Relaxed point defects in Y2TeO6 (P212121)

Each is one defect in a periodic cell, named by the atoms that it adds and removes. Nearby atoms may have rearranged, and its site needn't be the most stable one. Unless it was free, the lattice is the bulk crystal's, which may come from another functional.

One interstitial He atom (HeO48Te8Y16), relaxed in r2SCAN with the lattice free:
73
Lattice="-5.2687 -9.0864 0.0102 -5.2726 9.0886 0 -5.2609 0.0067 -9.9371" pbc="T T T"
O -11.828 0.752 -9.886
O -6.555 0.773 -9.89
O -10.083 -1.42 -9.648
Y -10.618 5.446 -9.577
O -10.11 7.662 -9.646
Y -10.684 -3.606 -9.549
O -14.593 1.018 -9.241
O -9.337 1.027 -9.244
Y -12.97 2.539 -8.601
Y -7.717 2.547 -8.592
Te -10.754 -0.068 -8.467
Te -5.487 -0.055 -8.471
O -12.224 -1.302 -8.174
O -6.977 -1.236 -8.156
He -7.584 -3.544 -7.957
O -11.306 3.939 -7.973
O -11.451 -5.038 -7.931
O -9.56 5.791 -7.567
O -9.737 -3.183 -7.516
O -11.565 1.224 -7.33
O -6.244 1.278 -7.342
O -9.655 -0.457 -6.97
O -4.402 -0.492 -6.976
O -8.857 -5.742 -6.783
O -8.843 3.248 -6.713
Te -10.38 -4.589 -6.43
Te -10.329 4.459 -6.44
Y -8.145 -1.973 -6.29
Y -8.122 7.094 -6.321
O -6.509 -3.546 -5.701
O -6.552 5.53 -5.631
Y -10.453 0.926 -5.342
Y -5.185 0.909 -5.344
O -11.01 3.112 -5.258
O -5.711 3.112 -5.26
O -9.288 -3.77 -5.02
O -9.284 5.292 -5.013
O -11.915 -0.792 -4.916
O -6.649 -0.802 -4.91
O -8.371 -7.695 -4.694
O -8.373 1.384 -4.672
Y -7.821 -5.492 -4.616
Y -7.8 3.578 -4.577
O -9.15 -1.053 -4.265
O -3.879 -1.048 -4.282
Y -10.77 -2.588 -3.614
Y -5.481 -2.592 -3.629
Te -7.721 0.026 -3.49
Te -2.449 0.034 -3.512
O -6.246 -7.834 -3.191
O -6.249 1.251 -3.193
O -7.038 -4.086 -2.985
O -7.039 4.991 -2.959
O -3.632 3.245 -2.623
O -8.911 3.257 -2.58
O -6.938 -1.295 -2.366
O -6.942 7.803 -2.386
O -8.808 0.453 -1.997
O -3.533 0.458 -2.014
O -4.32 -3.279 -1.766
O -4.328 5.781 -1.789
Te -8.117 -4.525 -1.488
Te -8.125 4.582 -1.461
Y -5.085 -7.127 -1.341
Y -5.082 1.954 -1.342
O -6.681 -5.585 -0.708
O -6.701 3.486 -0.691
Y -8.041 -0.961 -0.373
Y -2.751 -0.956 -0.388
O -7.489 -3.159 -0.294
O -2.15 -3.139 -0.324
O -3.912 3.731 -0.082
O -3.916 -5.301 -0.024
